Relaxed surfaces of SiThC2 (I-42d)

Miller indices refer to the conventional cell with roughly a = 5.6 Å, c = 7.3 Å. A slab's termination, or an adsorbate's site, needn't be the most stable one. Unless it was free, the lattice is the bulk crystal's, which may come from another functional.

A (112) slab (32 C, 16 Si and 16 Th atoms), relaxed in r2SCAN with the first 24 atoms held:
64
Lattice="8.0771 0 0 0 10.6046 0 0 0 26.0876" pbc="T T F"
Th 2.019 1.801 11.299
Si 6.058 1.801 11.299
Si 0 4.453 11.299
Th 4.039 4.453 11.299
Th 2.019 7.104 11.299
Si 6.058 7.104 11.299
Si 0 9.755 11.299
Th 4.039 9.755 11.299
C 5.722 1.076 13.044
C 0.336 3.727 13.044
C 5.722 6.378 13.044
C 0.336 9.029 13.044
C 2.355 0.564 13.479
C 3.703 3.215 13.479
C 2.355 5.866 13.479
C 3.703 8.518 13.479
Th 0 1.377 13.916
Si 4.039 1.377 13.916
Si 2.019 4.028 13.916
Th 6.058 4.028 13.916
Th 0 6.679 13.916
Si 4.039 6.679 13.916
Si 2.019 9.33 13.916
Th 6.058 9.33 13.916
C 5.759 7.332 8.087
C 0.1 10.191 8.142
Th 5.677 9.879 8.34
C 3.49 9.251 8.423
C 2.226 6.539 8.575
Th 0.125 7.824 8.588
C 2.209 1.442 8.715
Th 8.048 1.904 8.716
C 3.966 3.985 8.737
Si 3.897 7.438 8.674
Si 2.319 4.774 8.843
Th 6.103 5.136 8.789
Si 1.948 10.199 8.765
Si 3.865 2.171 8.853
C 4.744 1.217 10.145
C 1.414 3.953 10.219
C 4.409 6.719 10.448
C 1.617 9.37 10.475
C 7.726 6.296 10.836
C 6.364 8.976 10.894
C 6.33 3.673 10.986
C 7.846 1.056 11.095
C 4.493 0.474 15.632
C 1.706 3.217 15.631
C 4.355 5.955 15.747
C 1.798 8.608 15.826
C 7.675 5.345 15.969
C 6.622 7.986 15.954
C 6.542 2.714 16.062
C 7.718 0.108 16.169
Si 0.026 8.962 16.211
Th 1.944 5.935 16.408
Th 2.054 0.791 16.496
Si 6.159 0.974 16.506
Th 4.124 3.274 16.523
Si 8.06 3.619 16.472
Si 6.111 6.251 16.495
Th 4.247 8.643 16.597
C 4.455 0.645 17.201
C 1.707 3.381 17.188

A (102) slab (28 C, 14 Si and 14 Th atoms), relaxed in r2SCAN with the first 24 atoms held:
56
Lattice="5.7114 0 0 0 13.3303 0 0 0 24.9422" pbc="T T F"
C 1.428 8.063 10.754
Th 2.856 2.657 10.999
C 0.953 4.323 10.999
Th 2.856 5.989 10.999
Si 2.856 9.322 10.999
C 1.903 10.988 10.999
Si 2.856 12.654 10.999
C 1.428 0.583 11.244
C 4.284 12.281 12.226
Si 0 0.21 12.471
C 4.759 1.876 12.471
Si 0 3.542 12.471
Th 0 6.875 12.471
C 3.808 8.541 12.471
Th 0 10.207 12.471
C 4.284 4.801 12.716
C 1.428 3.169 13.698
Th 2.856 1.095 13.943
Si 2.856 4.428 13.943
C 1.903 6.094 13.943
Si 2.856 7.76 13.943
Th 2.856 11.093 13.943
C 0.953 12.759 13.943
C 1.428 9.019 14.188
Th 2.711 10.959 8.012
C 1.261 12.838 7.974
Th 2.782 7.615 8.163
C 1.105 9.346 8.233
Si 2.735 4.078 8.338
Si 2.508 0.699 8.39
C 2.049 2.415 8.36
C 1.672 5.545 8.455
C 4.328 3.989 9.202
Th 5.623 1.885 9.317
C 3.821 0.039 9.47
Si 0.052 5.204 9.456
Si 5.691 8.451 9.506
C 4.77 6.813 9.611
Th 5.673 11.732 9.613
C 4.197 9.668 9.676
Th 5.673 5.35 15.329
C 4.197 7.414 15.266
C 4.77 10.269 15.331
Si 5.691 8.631 15.436
C 3.821 3.713 15.472
Si 0.052 11.878 15.486
Th 5.623 1.867 15.625
C 4.328 13.093 15.74
C 1.672 11.537 16.487
C 2.049 1.336 16.582
Si 2.508 3.053 16.552
Si 2.735 13.004 16.604
C 1.105 7.736 16.709
Th 2.782 9.467 16.779
Th 2.711 6.123 16.93
C 1.261 4.244 16.968
